Relaxed surfaces of Sr5Bi2Sb2 (Cmce)

Miller indices refer to the conventional cell with roughly a = 17.3 Å, b = 8.8 Å, c = 8.8 Å. A slab's termination, or an adsorbate's site, needn't be the most stable one. Unless it was free, the lattice is the bulk crystal's, which may come from another functional.

A (001) slab (8 Bi, 8 Sb and 20 Sr atoms), relaxed in r2SCAN+rVV10:
36
Lattice="8.6974 0 0 -4.3487 8.5787 0 0 0 31.3566" pbc="T T F"
Sr 3.109 2.557 7.996
Sr -1.24 6.022 7.996
Sb 5.264 0 8.382
Bi 0.151 3.299 9.024
Bi 4.499 5.279 9.024
Sr 8.582 0 9.1
Sb 3.15 0 10.318
Sr 5.946 2.548 10.633
Sr 1.598 6.031 10.633
Sr 1.414 2.409 12.088
Sr -2.935 6.17 12.088
Sb 7.615 0 12.479
Sr 4.287 0 13.486
Bi 4.278 3.456 13.467
Bi -0.071 5.123 13.467
Sb 0.939 0 14.574
Sr 7.145 2.48 14.967
Sr 2.796 6.099 14.967
Sr 2.796 2.48 16.39
Sr -1.552 6.099 16.39
Sb 5.288 0 16.783
Sr 8.635 0 17.871
Bi -0.071 3.456 17.889
Bi 4.278 5.123 17.889
Sb 3.266 0 18.877
Sr 5.763 2.409 19.269
Sr 1.414 6.17 19.269
Sr 1.598 2.548 20.724
Sr -2.751 6.031 20.724
Sb 7.498 0 21.038
Sr 4.233 0 22.257
Bi 4.499 3.299 22.333
Bi 0.151 5.279 22.333
Sb 0.915 0 22.974
Sr -1.24 2.557 23.361
Sr 3.109 6.022 23.361

A (100) slab (8 Bi, 8 Sb and 20 Sr atoms), relaxed in r2SCAN+rVV10:
36
Lattice="8.6974 0 0 0 8.7167 0 0 0 30.8065" pbc="T T F"
Bi 4.349 0 7.714
Bi 0 4.358 7.714
Sr 1.595 1.6 8.637
Sr 5.943 2.758 8.637
Sr 2.754 5.959 8.637
Sr 7.103 7.116 8.637
Sr 4.349 0 11.135
Sb 7.682 1.021 11.094
Sb 3.334 3.337 11.094
Sr 0 4.358 11.135
Sb 5.364 5.379 11.094
Sb 1.015 7.696 11.094
Sr 1.47 1.445 13.585
Sr 5.819 2.913 13.585
Sr 2.879 5.804 13.585
Sr 7.228 7.271 13.585
Bi 4.349 0 14.543
Bi 0 4.358 14.543
Bi 0 0 16.264
Bi 4.349 4.358 16.264
Sr 5.819 1.445 17.221
Sr 1.47 2.913 17.221
Sr 7.228 5.804 17.221
Sr 2.879 7.271 17.221
Sr 0 0 19.672
Sb 3.334 1.021 19.712
Sb 7.682 3.337 19.712
Sr 4.349 4.358 19.672
Sb 1.015 5.379 19.712
Sb 5.364 7.696 19.712
Sr 5.943 1.6 22.169
Sr 1.595 2.758 22.169
Sr 7.103 5.959 22.169
Sr 2.754 7.116 22.169
Bi 0 0 23.092
Bi 4.349 4.358 23.092

A (110) slab (16 Bi, 16 Sb and 40 Sr atoms), relaxed in r2SCAN+rVV10:
72
Lattice="9.618 0 0 0 17.4333 0 0 0 30.9152" pbc="T T F"
Sr 0.274 17.376 7.757
Sr 7.005 5.655 8.132
Sb 8.714 14.124 8.136
Sr 5.543 14.844 8.155
Sb 8.988 3.104 8.655
Bi 3.972 7.209 8.686
Bi 3.293 17.221 9.096
Sr 6.076 9.782 9.307
Sr 6.187 1.483 9.393
Sr 1.453 5.376 9.946
Bi 4.628 4.429 9.958
Bi 4.38 12.45 10.004
Sr 1.671 14.418 10.098
Sb 8.033 16.116 10.277
Sb 8.425 7.608 10.583
Sr 0.794 1.345 11.29
Sr 1.184 10.05 11.257
Sr 7.632 12.969 11.32
Sr 7.754 4.244 11.664
Sr 4.814 15.993 11.889
Sr 4.852 7.122 12.004
Sb 7.318 9.604 12.411
Sb 7.055 1.13 12.662
Bi 1.023 13.027 13.028
Sr 4.174 2.885 13.09
Bi 1.168 4.307 13.119
Sr 4.135 11.651 13.177
Sr 9.064 15.999 13.83
Bi 2.688 8.765 13.925
Bi 2.539 17.419 13.907
Sr 9.293 7.232 13.992
Sb 6.152 14.075 14.495
Sb 6.205 5.373 14.567
Sr 8.504 2.886 15.215
Sr 8.63 11.615 15.247
Sr 5.608 0.031 15.433
Sr 5.763 8.686 15.483
Sr 2.867 5.831 15.7
Sr 2.741 14.535 15.668
Sb 5.166 3.344 16.348
Sb 5.219 12.075 16.42
Sr 2.078 1.485 16.923
Bi 8.832 8.731 17.009
Bi 8.683 17.385 16.99
Sr 2.307 10.151 17.086
Sr 7.236 14.499 17.739
Bi 0.585 4.409 17.796
Sr 7.197 5.831 17.825
Bi 0.73 13.123 17.887
Sb 4.316 7.586 18.254
Sb 4.053 16.546 18.504
Sr 6.519 1.595 18.911
Sr 6.557 10.157 19.026
Sr 3.617 4.473 19.251
Sr 0.959 7.371 19.626
Sr 3.739 13.181 19.596
Sr 0.569 16.1 19.658
Sb 2.946 1.109 20.332
Sb 3.338 10.034 20.638
Sr 0.083 11.732 20.817
Bi 6.991 13.7 20.911
Sr 0.3 3.34 20.969
Bi 6.743 4.287 20.957
Sr 5.184 7.233 21.522
Sr 5.295 16.368 21.608
Bi 8.078 8.929 21.819
Bi 7.399 1.507 22.229
Sb 2.383 5.612 22.261
Sr 4.366 3.062 22.783
Sr 5.828 11.306 22.76
Sb 2.657 12.026 22.779
Sr 1.479 8.774 23.158

A (010) slab (12 Bi, 12 Sb and 30 Sr atoms), relaxed in r2SCAN+rVV10:
54
Lattice="8.7167 0 0 0 17.1575 0 0 0 27.029" pbc="T T F"
Sr 5.716 2.461 8.047
Sr 7.359 6.118 8.047
Sr 7.359 11.04 8.047
Sr 5.716 14.696 8.047
Sb 3.508 0 8.385
Sb 0.85 8.579 8.385
Bi 0.031 3.334 8.99
Bi 4.328 5.245 8.99
Bi 4.328 11.912 8.99
Bi 0.031 13.824 8.99
Sr 0.194 0 9.143
Sr 4.165 8.579 9.143
Sb 5.596 0 10.366
Sb 7.479 8.579 10.366
Sr 2.898 2.501 10.643
Sr 1.46 6.078 10.643
Sr 1.46 11.08 10.643
Sr 2.898 14.656 10.643
Sr 7.303 2.472 12.03
Sr 5.772 6.107 12.03
Sr 5.772 11.05 12.03
Sr 7.303 14.686 12.03
Sb 1.023 0 12.472
Sb 3.335 8.579 12.472
Sr 4.358 0 13.514
Bi 4.358 3.433 13.514
Bi 0 5.145 13.514
Sr 0 8.579 13.514
Bi 0 12.012 13.514
Bi 4.358 13.724 13.514
Sb 7.693 0 14.557
Sb 5.382 8.579 14.557
Sr 1.413 2.472 14.999
Sr 2.945 6.107 14.999
Sr 2.945 11.05 14.999
Sr 1.413 14.686 14.999
Sr 5.818 2.501 16.386
Sr 7.257 6.078 16.386
Sr 7.257 11.08 16.386
Sr 5.818 14.656 16.386
Sb 3.121 0 16.663
Sb 1.238 8.579 16.663
Sr 8.523 0 17.886
Sr 4.552 8.579 17.886
Bi 8.686 3.334 18.039
Bi 4.389 5.245 18.039
Bi 4.389 11.912 18.039
Bi 8.686 13.824 18.039
Sb 5.209 0 18.644
Sb 7.866 8.579 18.644
Sr 3.001 2.461 18.982
Sr 1.357 6.118 18.982
Sr 1.357 11.04 18.982
Sr 3.001 14.696 18.982
